Relaxed structures: R-3m PtCoO2(0001) on Pn-3m SiC2N4(111)

12 cells of PtCoO2(0001) on 1 of SiC2N4(111), with [1-100] along [10-1]; the film is strained by −3.7% and −3.7% in the plane and +1.7% along its normal. The learned potential PET-MAD placed the film on the substrate, for up to three pairs of terminations. DFT then relaxed up to 6 Å on each side of the interface, with the rest of the substrate held and the rest of the film rigid, and the same atoms of each slab alone.

The interface (20 C, 24 Co, 40 N, 48 O, 24 Pt and 10 Si atoms), relaxed in r2SCAN+rVV10:
166
Lattice="9.3895 0 0 -4.6948 8.1316 0 0 0 43.2" pbc="T T F"
N 8.793 0.703 7.506
C 9.077 0.356 8.601
N -1.151 3.871 8.742
N 6.001 3.001 8.822
C 7.084 3.463 8.805
N 3.278 3.529 9.024
C 2.34 4.25 9.003
N 1.425 5.08 8.957
Si -0.212 5.194 8.977
N -0.926 6.671 8.979
N 4.189 0.91 9.134
C -0.659 7.87 9.079
Si 4.546 2.525 9.574
N -4.589 8.114 9.74
N 4.724 2.707 11.191
Si 0.005 -0.001 11.374
N -0.004 1.574 12.011
N -3.327 7.349 12.016
N 3.327 7.348 12.006
C 0 2.711 12.388
C 4.695 2.711 12.388
C -2.347 6.776 12.388
C 2.347 6.776 12.388
N 0 3.844 12.789
N -1.366 6.21 12.789
N 1.366 6.21 12.789
Si 0 5.421 13.347
N 4.695 2.711 13.59
N 0 5.421 15.02
Si 4.695 2.711 15.263
N 3.329 1.922 15.821
N 6.061 1.922 15.821
N 4.695 4.288 15.821
C 2.347 1.355 16.221
C 7.042 1.355 16.221
C 0 5.421 16.221
C 4.695 5.421 16.221
N 1.366 0.789 16.622
N 8.024 0.789 16.622
N 4.695 6.554 16.622
Si 0 0 17.18
N 0 5.421 17.424
N 0 0 18.853
Si 0 5.421 19.096
N -1.366 4.632 19.654
N 1.366 4.632 19.654
N 0 6.998 19.654
C 0 0 20.055
C 4.695 0 20.055
C -2.347 4.066 20.055
C 2.347 4.066 20.055
N 4.67 1.183 20.242
N 3.32 3.523 20.509
N 6.056 3.525 20.469
Si 4.702 2.678 21.006
N 9.295 0.154 21.252
N 0.912 6.951 22.516
N 4.885 2.282 22.63
N -1.965 6.637 22.757
Si 9.106 0.334 22.899
C 1.82 7.618 22.912
N 7.42 0.196 23.411
C -0.06 3.235 23.405
N 0.037 1.991 23.491
N -0.084 4.456 23.464
Si -0.432 6.308 23.463
C 4.353 2.612 23.717
C -2.864 6.634 23.698
N -4.092 7.265 23.724
N 3.524 3.707 23.999
Pt 4.669 1.815 25.526
Pt -2.506 5.935 25.546
Pt -0.099 7.12 25.547
Pt 7.018 0.435 25.57
Pt 2.407 3.216 25.648
Pt 6.967 3.196 25.649
Pt 4.574 4.476 25.626
Pt 2.367 0.516 25.699
Pt -0.02 1.825 25.664
Pt -0.048 4.485 25.672
Pt 2.313 5.904 25.672
Pt 4.711 7.254 25.67
O 6.97 0.471 27.628
O -0.056 1.806 27.675
O 4.641 1.79 27.732
O 2.253 3.159 27.734
O 6.979 3.17 27.73
O -0.056 4.533 27.684
O 4.67 4.549 27.731
O -2.389 5.858 27.726
O 2.288 5.881 27.742
O 4.614 7.229 27.706
O -0.063 7.254 27.733
O 2.294 0.457 27.75
Co 3.862 0.46 28.742
Co 8.537 0.456 28.695
Co 1.496 1.813 28.729
Co 6.193 1.808 28.709
Co -0.838 3.169 28.705
Co 3.855 3.166 28.718
Co 1.503 4.522 28.726
Co 6.21 4.529 28.737
Co -0.838 5.89 28.723
Co 3.856 5.88 28.73
Co -3.193 7.218 28.721
Co 1.499 7.249 28.71
O 0.703 0.447 29.728
O 5.425 0.462 29.743
O 3.06 1.823 29.74
O 7.773 1.817 29.72
O 0.716 3.17 29.738
O 5.417 3.158 29.735
O -1.605 4.515 29.735
O 3.068 4.521 29.735
O 0.734 5.896 29.735
O 5.418 5.879 29.747
O -1.633 7.225 29.741
O 3.068 7.248 29.727
Pt 0.725 0.461 31.747
Pt 5.42 0.461 31.747
Pt 3.072 1.816 31.747
Pt 7.767 1.816 31.747
Pt 0.725 3.171 31.747
Pt 5.42 3.171 31.747
Pt -1.623 4.527 31.747
Pt 3.072 4.527 31.747
Pt 0.725 5.882 31.747
Pt 5.42 5.882 31.747
Pt -1.623 7.237 31.747
Pt 3.072 7.237 31.747
O 0.729 0.464 33.719
O 5.424 0.464 33.719
O 3.077 1.819 33.719
O 7.771 1.819 33.719
O 0.729 3.174 33.719
O 5.424 3.174 33.719
O -1.618 4.53 33.719
O 3.077 4.53 33.719
O 0.729 5.885 33.719
O 5.424 5.885 33.719
O -1.618 7.24 33.719
O 3.077 7.24 33.719
Co 2.294 0.464 34.772
Co 6.989 0.464 34.772
Co -0.053 1.819 34.772
Co 4.641 1.819 34.772
Co 2.294 3.175 34.772
Co 6.989 3.175 34.772
Co -0.053 4.53 34.772
Co 4.641 4.53 34.772
Co -2.401 5.885 34.772
Co 2.294 5.885 34.772
Co -0.053 7.24 34.772
Co 4.642 7.24 34.772
O 3.858 0.465 35.693
O 8.553 0.465 35.693
O 1.511 1.82 35.693
O 6.206 1.82 35.693
O -0.836 3.176 35.693
O 3.858 3.176 35.693
O 1.511 4.531 35.693
O 6.206 4.531 35.693
O -0.836 5.886 35.693
O 3.859 5.886 35.693
O -3.184 7.241 35.693
O 1.511 7.241 35.693

The strained slab of R-3m PtCoO2(0001) alone (24 Co, 48 O and 24 Pt atoms), relaxed in r2SCAN+rVV10:
96
Lattice="9.3895 0 0 -4.6948 8.1316 0 0 0 24" pbc="T T F"
Pt 2.257 0.533 6.99
Pt 6.952 0.533 6.989
Pt -0.09 1.888 6.989
Pt 4.605 1.888 6.989
Pt 2.257 3.244 6.989
Pt 6.952 3.244 6.988
Pt -0.09 4.599 6.989
Pt 4.605 4.599 6.989
Pt -2.437 5.954 6.989
Pt 2.257 5.954 6.989
Pt -0.09 7.309 6.989
Pt 4.605 7.309 6.989
O 2.252 0.521 9.099
O 6.947 0.521 9.099
O -0.095 1.876 9.099
O 4.6 1.876 9.099
O 2.252 3.231 9.099
O 6.947 3.231 9.099
O -0.095 4.586 9.099
O 4.6 4.586 9.099
O -2.442 5.942 9.099
O 2.252 5.942 9.099
O -0.095 7.297 9.099
O 4.6 7.297 9.099
Co 3.817 0.52 10.104
Co 8.512 0.52 10.104
Co 1.47 1.875 10.104
Co 6.165 1.875 10.104
Co -0.878 3.231 10.104
Co 3.817 3.231 10.104
Co 1.47 4.586 10.104
Co 6.164 4.586 10.104
Co -0.878 5.941 10.104
Co 3.817 5.941 10.104
Co -3.225 7.296 10.104
Co 1.47 7.296 10.104
O 0.688 0.521 11.125
O 5.382 0.521 11.125
O 3.035 1.876 11.125
O 7.73 1.876 11.125
O 0.688 3.232 11.125
O 5.383 3.232 11.125
O -1.659 4.587 11.125
O 3.035 4.587 11.125
O 0.688 5.942 11.125
O 5.382 5.942 11.125
O -1.66 7.297 11.125
O 3.035 7.297 11.125
Pt 0.689 0.521 13.134
Pt 5.384 0.521 13.134
Pt 3.037 1.876 13.134
Pt 7.731 1.876 13.134
Pt 0.689 3.231 13.134
Pt 5.384 3.231 13.134
Pt -1.658 4.586 13.134
Pt 3.037 4.586 13.134
Pt 0.689 5.942 13.134
Pt 5.384 5.942 13.134
Pt -1.658 7.297 13.134
Pt 3.037 7.297 13.134
O 0.694 0.524 15.107
O 5.388 0.524 15.107
O 3.041 1.879 15.107
O 7.736 1.879 15.107
O 0.694 3.234 15.107
O 5.388 3.234 15.107
O -1.654 4.59 15.107
O 3.041 4.59 15.107
O 0.694 5.945 15.107
O 5.388 5.945 15.107
O -1.654 7.3 15.107
O 3.041 7.3 15.107
Co 2.259 0.524 16.16
Co 6.954 0.524 16.16
Co -0.089 1.879 16.16
Co 4.606 1.879 16.16
Co 2.259 3.235 16.16
Co 6.954 3.235 16.16
Co -0.089 4.59 16.16
Co 4.606 4.59 16.16
Co -2.436 5.945 16.16
Co 2.259 5.945 16.16
Co -0.089 7.3 16.16
Co 4.606 7.3 16.16
O 3.823 0.525 17.081
O 8.518 0.525 17.081
O 1.476 1.88 17.081
O 6.17 1.88 17.081
O -0.872 3.236 17.081
O 3.823 3.236 17.081
O 1.476 4.591 17.081
O 6.17 4.591 17.081
O -0.872 5.946 17.081
O 3.823 5.946 17.081
O -3.219 7.301 17.081
O 1.476 7.301 17.081

The interface (20 C, 24 Co, 40 N, 48 O, 24 Pt and 10 Si atoms), relaxed in r2SCAN+rVV10:
166
Lattice="9.3895 0 0 -4.6948 8.1316 0 0 0 43.2" pbc="T T F"
N 8.793 0.703 7.207
C 9.077 0.356 8.303
N -1.151 3.871 8.443
N 6.001 3.001 8.524
C 7.084 3.463 8.507
N 3.278 3.529 8.726
C 2.34 4.25 8.705
N 1.425 5.08 8.658
Si -0.212 5.194 8.679
N -0.926 6.671 8.68
N 4.189 0.91 8.836
C -0.659 7.87 8.78
Si 4.546 2.525 9.275
N -4.589 8.114 9.442
N 4.724 2.707 10.893
Si 0.005 -0.001 11.075
N -0.004 1.574 11.712
N -3.327 7.349 11.718
N 3.327 7.348 11.707
C 0 2.711 12.09
C 4.695 2.711 12.09
C -2.347 6.776 12.09
C 2.347 6.776 12.09
N 0 3.844 12.49
N -1.366 6.21 12.49
N 1.366 6.21 12.49
Si 0 5.421 13.048
N 4.695 2.711 13.292
N 0 5.421 14.721
Si 4.695 2.711 14.965
N 3.329 1.922 15.522
N 6.061 1.922 15.522
N 4.695 4.288 15.522
C 2.347 1.355 15.923
C 7.042 1.355 15.923
C 0 5.421 15.923
C 4.695 5.421 15.923
N 1.366 0.789 16.324
N 8.024 0.789 16.324
N 4.695 6.554 16.324
Si 0 0 16.881
N 0 5.421 17.125
N 0 0 18.554
Si 0 5.421 18.798
N -1.366 4.632 19.356
N 1.366 4.632 19.356
N 0 6.998 19.356
C 0 0 19.756
C 4.695 0 19.756
C -2.347 4.066 19.756
C 2.347 4.066 19.756
N 3.34 3.463 20.053
N 6.071 3.468 20.13
N 4.713 1.108 20.222
Si 4.689 2.712 20.717
N 4.682 8.125 20.95
N 4.613 2.87 22.414
Si -0.022 0.474 22.574
N 0.297 2.124 22.665
C 0.329 3.266 23.039
C 4.273 3.947 22.965
N 7.835 0.17 23.183
N 0.433 4.429 23.339
N -1.543 6.306 23.333
C -2.506 7.04 23.321
N 1.071 7.084 23.324
N -3.491 7.724 23.302
C 2.134 7.65 23.268
N 3.905 4.981 23.454
Si -0.008 5.944 23.896
O -0.006 5.943 25.615
O -0.008 0.526 25.809
O 4.683 0.531 25.79
O 2.334 1.878 25.797
O 7.032 1.876 25.811
O -0.02 3.215 25.81
O 4.684 3.238 25.8
O -2.366 4.584 25.782
O 2.35 4.584 25.807
O 4.691 5.94 25.849
O -2.363 7.313 25.833
O 2.356 7.3 25.817
Co 6.248 0.524 26.746
Co -0.797 1.873 26.747
Co 3.9 1.882 26.732
Co 1.552 3.228 26.74
Co 6.246 3.238 26.733
Co -0.806 4.571 26.74
Co 3.906 4.578 26.744
Co 1.581 5.943 26.741
Co -0.795 7.323 26.748
Co 3.905 7.308 26.747
Co 1.553 0.531 26.753
Co -3.131 5.938 26.75
O 3.135 0.513 27.789
O 7.814 0.52 27.801
O 0.77 1.884 27.8
O 5.466 1.88 27.789
O 3.116 3.232 27.794
O -1.571 3.251 27.786
O 0.764 4.599 27.774
O 5.469 4.585 27.798
O -1.561 5.945 27.782
O 3.103 5.941 27.789
O -3.917 7.3 27.799
O 0.771 7.287 27.78
Pt 3.126 0.518 29.776
Pt 7.814 0.525 29.78
Pt 0.772 1.88 29.779
Pt 5.468 1.881 29.774
Pt -1.572 3.244 29.775
Pt 3.118 3.232 29.777
Pt 0.771 4.591 29.768
Pt 5.466 4.59 29.778
Pt -1.574 5.946 29.772
Pt 3.11 5.944 29.776
Pt -3.923 7.299 29.779
Pt 0.773 7.3 29.771
O 3.119 0.525 31.782
O 7.813 0.525 31.782
O 0.771 1.88 31.782
O 5.466 1.88 31.782
O -1.576 3.235 31.782
O 3.119 3.235 31.782
O 0.771 4.59 31.782
O 5.466 4.59 31.782
O -1.576 5.946 31.782
O 3.119 5.946 31.782
O -3.924 7.301 31.782
O 0.771 7.301 31.782
Co -0.012 0.524 32.804
Co 4.682 0.524 32.804
Co 2.335 1.879 32.804
Co 7.03 1.879 32.804
Co -0.012 3.234 32.804
Co 4.682 3.234 32.804
Co -2.36 4.59 32.804
Co 2.335 4.59 32.804
Co -0.012 5.945 32.804
Co 4.682 5.945 32.804
Co -2.36 7.3 32.804
Co 2.335 7.3 32.804
O 1.553 0.525 33.779
O 6.248 0.525 33.779
O -0.794 1.88 33.779
O 3.9 1.88 33.779
O 1.553 3.235 33.779
O 6.248 3.235 33.779
O -0.795 4.591 33.779
O 3.9 4.591 33.779
O -3.142 5.946 33.779
O 1.553 5.946 33.779
O -0.795 7.301 33.779
O 3.9 7.301 33.779
Pt 1.559 0.561 35.998
Pt 6.254 0.561 35.998
Pt -0.788 1.916 35.998
Pt 3.907 1.916 35.998
Pt 1.559 3.271 35.998
Pt 6.254 3.271 35.998
Pt -0.788 4.627 35.998
Pt 3.907 4.627 35.998
Pt -3.136 5.982 35.998
Pt 1.559 5.982 35.998
Pt -0.788 7.337 35.998
Pt 3.907 7.337 35.998

The strained slab of R-3m PtCoO2(0001) alone (24 Co, 48 O and 24 Pt atoms), relaxed in r2SCAN+rVV10:
96
Lattice="9.3895 0 0 -4.6948 8.1316 0 0 0 24" pbc="T T F"
O -0.032 0.541 6.894
O 4.662 0.541 6.894
O 2.315 1.897 6.894
O 7.01 1.897 6.894
O -0.032 3.252 6.894
O 4.662 3.252 6.894
O -2.38 4.607 6.894
O 2.315 4.607 6.894
O -0.033 5.962 6.894
O 4.662 5.962 6.894
O -2.38 7.317 6.894
O 2.315 7.318 6.894
Co 1.533 0.541 7.821
Co 6.227 0.541 7.821
Co -0.815 1.897 7.821
Co 3.88 1.897 7.821
Co 1.533 3.252 7.821
Co 6.227 3.252 7.821
Co -0.815 4.607 7.821
Co 3.88 4.607 7.821
Co -3.162 5.962 7.821
Co 1.533 5.962 7.821
Co -0.815 7.318 7.821
Co 3.88 7.318 7.821
O 3.098 0.541 8.878
O 7.792 0.541 8.878
O 0.75 1.897 8.878
O 5.445 1.897 8.878
O -1.597 3.252 8.878
O 3.098 3.252 8.878
O 0.75 4.607 8.878
O 5.445 4.607 8.878
O -1.597 5.963 8.878
O 3.097 5.963 8.878
O -3.945 7.318 8.878
O 0.75 7.318 8.878
Pt 3.098 0.543 10.861
Pt 7.792 0.543 10.861
Pt 0.75 1.898 10.861
Pt 5.445 1.898 10.861
Pt -1.597 3.253 10.861
Pt 3.097 3.253 10.861
Pt 0.75 4.609 10.861
Pt 5.445 4.609 10.861
Pt -1.597 5.964 10.861
Pt 3.097 5.964 10.861
Pt -3.945 7.319 10.861
Pt 0.75 7.319 10.861
O 3.097 0.543 12.867
O 7.792 0.543 12.867
O 0.749 1.899 12.867
O 5.444 1.899 12.867
O -1.598 3.254 12.867
O 3.097 3.254 12.867
O 0.749 4.609 12.867
O 5.444 4.609 12.867
O -1.598 5.964 12.867
O 3.097 5.964 12.867
O -3.945 7.32 12.867
O 0.749 7.32 12.867
Co -0.034 0.542 13.889
Co 4.661 0.542 13.889
Co 2.313 1.897 13.889
Co 7.008 1.897 13.889
Co -0.034 3.253 13.889
Co 4.661 3.253 13.889
Co -2.382 4.608 13.889
Co 2.313 4.608 13.889
Co -0.034 5.963 13.889
Co 4.661 5.963 13.889
Co -2.382 7.319 13.889
Co 2.313 7.319 13.889
O 1.531 0.543 14.864
O 6.226 0.543 14.864
O -0.816 1.899 14.864
O 3.878 1.899 14.864
O 1.531 3.254 14.864
O 6.226 3.254 14.864
O -0.816 4.609 14.864
O 3.879 4.609 14.864
O -3.164 5.964 14.864
O 1.531 5.964 14.864
O -0.816 7.32 14.864
O 3.878 7.32 14.864
Pt 1.537 0.579 17.083
Pt 6.232 0.579 17.083
Pt -0.81 1.934 17.083
Pt 3.885 1.934 17.083
Pt 1.537 3.29 17.083
Pt 6.232 3.29 17.083
Pt -0.81 4.645 17.083
Pt 3.885 4.645 17.083
Pt -3.157 6 17.083
Pt 1.537 6 17.083
Pt -0.81 7.356 17.083
Pt 3.885 7.356 17.083
